Relaxed crystal structures

LaAl3Te6 (P-62m), relaxed in r2SCAN+rVV10:
{"group": "P-62m", "cell": {"a": 10.183, "c": 4.241}, "sites": [["La", "1a", 0, 0, 0], ["Al", "3g", 0.2796, 0, 0.5], ["Te", "3f", 0.4228, 0, 0], ["Te", "3g", 0.7541, 0, 0.5]]}

LaAl3Te6 (C2/c), relaxed in r2SCAN+rVV10:
{"group": "C2/c", "cell": {"a": 10.518, "b": 8.174, "c": 15.612, "beta": 98.91}, "sites": [["La", "4e", 0, 0.7608, 0.25], ["Al", "4e", 0, 0.2431, 0.25], ["Al", "8f", 0.8419, 0.2421, 0.4227], ["Te", "8f", 0.1954, 0.428, 0.2203], ["Te", "8f", 0.9598, 0.0714, 0.1081], ["Te", "8f", 0.87, 0.4188, 0.5646]]}

LaAl3Te6 (Cc), relaxed in r2SCAN+rVV10:
{"group": "Cc", "cell": {"a": 8.284, "b": 13.433, "c": 13.362, "beta": 103.68}, "sites": [["La", "4a", 0.71, 0.9058, 0.13], ["Al", "4a", -0.0061, 0.6324, -0.0041], ["Al", "4a", 0.1306, 0.7392, 0.2805], ["Al", "4a", 0.8354, 0.4817, 0.7287], ["Te", "4a", 0.2665, 0.655, 0.1403], ["Te", "4a", 0.113, 0.5481, 0.8496], ["Te", "4a", 0.858, 0.8051, 0.9497], ["Te", "4a", 0.8283, 0.4762, 0.0384], ["Te", "4a", 0.8175, 0.7042, 0.2763], ["Te", "4a", 0.5804, 0.5688, 0.7711]]}

LaAl3Te6 (P2), relaxed in r2SCAN+rVV10:
{"group": "P2", "cell": {"a": 13.493, "b": 16.993, "c": 13.456, "beta": 119.99}, "sites": [["La", "1a", 0, 0.1667, 0], ["La", "1d", 0.5, 0.1566, 0.5], ["La", "1b", 0, 0.4877, 0.5], ["La", "1c", 0.5, 0.4905, 0], ["La", "1d", 0.5, 0.501, 0.5], ["La", "1a", 0, 0.8232, 0], ["La", "1b", 0, 0.8368, 0.5], ["La", "1c", 0.5, 0.8353, 0], ["Al", "2e", 0.2728, -0.0019, 0.1363], ["Al", "2e", 0.768, -0.002, 0.1326], ["Al", "2e", 0.3635, -0.0079, 0.6304], ["Al", "2e", 0.8681, -0.0022, 0.6317], ["Al", "2e", 0.871, 0.3328, 0.1366], ["Al", "2e", 0.8667, 0.3263, 0.6318], ["Al", "2e", 0.3681, 0.3268, 0.7324], ["Al", "2e", 0.3636, 0.3256, 0.2272], ["Al", "2e", 0.8649, 0.6584, 0.7334], ["Al", "2e", 0.3634, 0.6633, 0.2359], ["Al", "2e", 0.2756, 0.6621, 0.639], ["Al", "2e", 0.773, 0.6646, 0.137], ["Te", "2e", 0.2441, 0.115, 0.0004], ["Te", "2e", 0.2516, 0.877, 0.0013], ["Te", "2e", 0.2558, 0.1133, 0.4978], ["Te", "2e", 0.2389, 0.8761, 0.4953], ["Te", "2e", 0.0843, -0.0063, 0.1536], ["Te", "2e", 0.5828, -0.0018, 0.1537], ["Te", "2e", 0.0727, -0.0006, 0.6541], ["Te", "2e", 0.569, -0.0133, 0.6515], ["Te", "2e", 0.0078, 0.4483, 0.2617], ["Te", "2e", 0.002, 0.2112, 0.2449], ["Te", "2e", 0.5032, 0.4472, 0.7522], ["Te", "2e", 0.5001, 0.2092, 0.7449], ["Te", "2e", 0.8488, 0.3356, 0.9303], ["Te", "2e", 0.8448, 0.3261, 0.4267], ["Te", "2e", 0.3476, 0.3293, 0.4169], ["Te", "2e", 0.345, 0.3287, 0.9171], ["Te", "2e", 0.7595, 0.7799, 0.7559], ["Te", "2e", 0.7435, 0.5421, 0.7429], ["Te", "2e", 0.2512, 0.7822, 0.7501], ["Te", "2e", 0.2517, 0.544, 0.7522], ["Te", "2e", 0.0696, 0.6566, 0.9169], ["Te", "2e", 0.5692, 0.6705, 0.4182], ["Te", "2e", 0.585, 0.662, 0.9303], ["Te", "2e", 0.0862, 0.6603, 0.4335]]}

LaAl3Te6 (P21/c), relaxed in r2SCAN+rVV10:
{"group": "P2_1/c", "cell": {"a": 6.659, "b": 11.485, "c": 17.612, "beta": 100.19}, "sites": [["La", "4e", 0.3332, 0.748, 0.6641], ["Al", "4e", 0.6818, 0.0021, 0.0783], ["Al", "4e", 0.0098, -0.0073, 0.2483], ["Al", "4e", 0.3345, -0.0145, 0.4184], ["Te", "4e", 0.5002, 0.1763, -0.003], ["Te", "4e", 0.0816, -0.0025, 0.1079], ["Te", "4e", 0.6062, 0.0021, 0.2226], ["Te", "4e", 0.1659, 0.1684, 0.3369], ["Te", "4e", 0.1684, 0.8158, 0.3297], ["Te", "4e", 0.7324, 0.0067, 0.4391]]}

LaAl3Te6 (I222), relaxed in r2SCAN+rVV10:
{"group": "I222", "cell": {"a": 24.13, "b": 8.143, "c": 6.711}, "sites": [["La", "4e", 0.3369, 0, 0], ["Al", "2d", 0, 0.5, 0], ["Al", "2b", 0.5, 0, 0], ["Al", "4e", 0.1629, 0, 0], ["Al", "4f", 0.1663, 0, 0.5], ["Te", "8k", 0.0598, 0.6749, 0.2515], ["Te", "8k", 0.3926, 0.6778, 0.2435], ["Te", "8k", 0.7261, 0.6745, 0.2543]]}

LaAl3Te6 (P6422), relaxed in r2SCAN+rVV10:
{"group": "P6_422", "cell": {"a": 11.618, "c": 17.194}, "sites": [["La", "6j", 0.1694, 0.3388, 0.5], ["Al", "6i", 0.0848, 0.1696, 0], ["Al", "6i", 0.2457, 0.4914, 0], ["Al", "6i", 0.4159, 0.8318, 0], ["Te", "6g", 0.1743, 0, 0], ["Te", "12k", 0.5045, 0.6661, -0.0054], ["Te", "12k", 0.1574, 0.3248, 0.119], ["Te", "6f", 0.5, 0, 0.1175]]}

LaAl3Te6 (I422), relaxed in r2SCAN+rVV10:
{"group": "I422", "cell": {"a": 8.101, "c": 20.127}, "sites": [["La", "4e", 0, 0, 0.1605], ["Al", "4c", 0, 0.5, 0], ["Al", "8f", 0, 0.5, 0.165], ["Te", "16k", 0.1755, 0.3211, 0.0841], ["Te", "8j", 0.1766, 0.6766, 0.25]]}

LaAl3Te6 (C2/m), relaxed in r2SCAN+rVV10:
{"group": "I2/m", "cell": {"a": 7.628, "b": 12.52, "c": 14.739, "beta": 90.36}, "sites": [["La", "4i", 0.5364, 0, 0.7488], ["Al", "4i", 0.1902, 0, 0.9384], ["Al", "8j", 0.1751, 0.3339, 0.935], ["Te", "4i", 0.8619, 0, 0.8868], ["Te", "8j", 0.8424, 0.3193, 0.8878], ["Te", "8j", 0.3606, 0.1693, 0.879], ["Te", "4i", 0.3376, 0.5, 0.8655]]}

LaAl3Te6 (P4/ncc), relaxed in r2SCAN+rVV10:
{"group": "P4/ncc", "origin": 2, "cell": {"a": 11.484, "c": 20.107}, "sites": [["La", "4c", 0.25, 0.25, 0.9198], ["La", "4a", 0.75, 0.25, 0.25], ["Al", "16g", 0.0143, 0.0009, 0.0821], ["Al", "8f", 0.0083, -0.0083, 0.25], ["Te", "16g", 0.0053, 0.1766, -0.0014], ["Te", "16g", 0.1849, -0.0044, 0.1688], ["Te", "16g", 0.8323, 0.0009, 0.165]]}

LaAl3Te6 (P-1), relaxed in r2SCAN+rVV10:
{"group": "P-1", "cell": {"a": 19.954, "b": 13.185, "c": 11.675, "alpha": 89.17, "beta": 88.36, "gamma": 59.71}, "sites": [["La", "2i", 0.9147, 0.2563, 0.003], ["La", "2i", 0.5836, 0.2468, -0.0017], ["La", "2i", 0.0838, 0.246, 0.4989], ["La", "2i", 0.4152, 0.2551, 0.5013], ["Al", "2i", 0.195, 0.0111, 0.1325], ["Al", "2i", 0.5361, -0.0006, 0.1273], ["Al", "2i", 0.8675, -0.0101, 0.136], ["Al", "2i", 0.9661, 0.0027, 0.6303], ["Al", "2i", 0.3076, -0.0111, 0.6341], ["Al", "2i", 0.6353, 0.0078, 0.6394], ["Al", "2i", 0.9601, 0.5124, 0.8712], ["Al", "2i", 0.2929, 0.4968, 0.8724], ["Al", "2i", 0.6335, 0.4901, 0.8701], ["Al", "2i", 0.1334, 0.4898, 0.369], ["Al", "2i", 0.4591, 0.5134, 0.37], ["Al", "2i", 0.7921, 0.4973, 0.3714], ["Te", "2i", 0.9976, -0.0022, 0.1545], ["Te", "2i", 0.3286, 0.0061, 0.1474], ["Te", "2i", 0.6668, -0.0014, 0.1522], ["Te", "2i", 0.1731, -0.0019, 0.6504], ["Te", "2i", 0.5058, -0.0021, 0.6566], ["Te", "2i", 0.8352, 0.004, 0.6532], ["Te", "2i", 0.1015, 0.1845, -0.0006], ["Te", "2i", 0.4432, 0.1781, -0.0008], ["Te", "2i", 0.7772, 0.1692, 0.0015], ["Te", "2i", 0.9429, 0.1795, 0.4973], ["Te", "2i", 0.277, 0.1712, 0.4998], ["Te", "2i", 0.6009, 0.185, 0.503], ["Te", "2i", 0.9738, 0.3313, 0.7501], ["Te", "2i", 0.3102, 0.3216, 0.7461], ["Te", "2i", 0.6445, 0.3144, 0.7551], ["Te", "2i", 0.1426, 0.3151, 0.2543], ["Te", "2i", 0.4734, 0.3312, 0.2493], ["Te", "2i", 0.8087, 0.3221, 0.2457], ["Te", "2i", 0.0923, 0.4961, 0.9204], ["Te", "2i", 0.4219, 0.5007, 0.9169], ["Te", "2i", 0.7566, 0.5014, 0.9155], ["Te", "2i", 0.9212, 0.5011, 0.4174], ["Te", "2i", 0.2566, 0.5007, 0.4156], ["Te", "2i", 0.5913, 0.4971, 0.4205]]}

LaAl3Te6 (C2/c), relaxed in r2SCAN+rVV10:
{"group": "C2/c", "cell": {"a": 20.221, "b": 11.45, "c": 13.272, "beta": 120.51}, "sites": [["La", "8f", 0.1641, 0.2493, 0.2456], ["Al", "8f", 0.0783, 0.4895, 0.4876], ["Al", "8f", 0.081, 0.0013, 0.4972], ["Al", "8f", 0.2467, 0.4893, 0.99], ["Te", "8f", 0.0049, 0.3239, 0.9973], ["Te", "8f", 0.0613, 0.0025, 0.1779], ["Te", "8f", 0.1067, 0.4949, 0.3154], ["Te", "8f", 0.1632, 0.178, 0.9995], ["Te", "8f", 0.17, 0.1742, 0.5008], ["Te", "8f", 0.2226, 0.4988, 0.6684]]}

LaAl3Te6 (P2/c), relaxed in r2SCAN+rVV10:
{"group": "P2/c", "cell": {"a": 10.469, "b": 8.143, "c": 15.678, "beta": 98.85}, "sites": [["La", "4g", 0.6716, 0.7498, 0.5841], ["Al", "2e", 0, 0.2517, 0.25], ["Al", "2f", 0.5, 0.7697, 0.25], ["Al", "4g", 0.8336, 0.2606, 0.4149], ["Al", "4g", 0.3236, 0.7503, 0.4118], ["Te", "4g", 0.2044, 0.4268, 0.2295], ["Te", "4g", 0.9655, 0.0797, 0.1065], ["Te", "4g", 0.8669, 0.433, 0.558], ["Te", "4g", 0.7066, 0.9323, 0.226], ["Te", "4g", 0.4673, 0.5796, 0.1084], ["Te", "4g", 0.3678, 0.9238, 0.5565]]}

LaAl3Te6 (C2/m), relaxed in r2SCAN+rVV10:
{"group": "C2/m", "cell": {"a": 17.568, "b": 11.423, "c": 6.664, "beta": 99.68}, "sites": [["La", "4g", 0, 0.2511, 0], ["Al", "4i", 0.0928, 0, 0.6419], ["Al", "4i", 0.2572, 0, -0.0313], ["Al", "4i", 0.4116, 0, 0.3341], ["Te", "4h", 0, 0.1758, 0.5], ["Te", "4i", 0.109, 0, 0.0465], ["Te", "4i", 0.231, 0, 0.5781], ["Te", "8j", 0.335, 0.1775, 0.1604], ["Te", "4i", 0.4442, 0, 0.7383]]}

LaAl3Te6 (C2/c), relaxed in r2SCAN+rVV10:
{"group": "C2/c", "cell": {"a": 11.462, "b": 20.208, "c": 11.446, "beta": 89.56}, "sites": [["La", "4e", 0, 0.0006, 0.25], ["La", "4e", 0, 0.3316, 0.25], ["Al", "8f", 0.2384, 0.8317, -0.0138], ["Al", "8f", 0.2597, -0.0004, -0.0115], ["Al", "8f", 0.2498, 0.1681, 0.0028], ["Te", "8f", 0.2478, 0.2522, 0.1773], ["Te", "8f", 0.0754, 0.0806, -0.0014], ["Te", "8f", 0.4276, 0.0858, -0.0035], ["Te", "8f", 0.246, 0.9157, 0.1664], ["Te", "8f", 0.2442, 0.9177, 0.8136], ["Te", "8f", 0.0738, 0.7433, 0.0016]]}

LaAl3Te6 (Cc), relaxed in r2SCAN+rVV10:
{"group": "Cc", "cell": {"a": 7.893, "b": 24.211, "c": 8.302, "beta": 122.39}, "sites": [["La", "4a", 0.92, 0.6529, 0.57], ["Al", "4a", 0.1378, 0.6291, 0.1125], ["Al", "4a", 0.2126, 0.7691, 0.3955], ["Al", "4a", 0.9896, 0.4978, 0.8186], ["Te", "4a", 0.382, 0.7154, 0.248], ["Te", "4a", 0.2729, 0.5753, 0.9359], ["Te", "4a", 0.2037, 0.5932, 0.4341], ["Te", "4a", 0.7527, 0.6287, 0.8482], ["Te", "4a", 0.8297, 0.7536, 0.2482], ["Te", "4a", 0.7511, 0.4779, 0.9509]]}
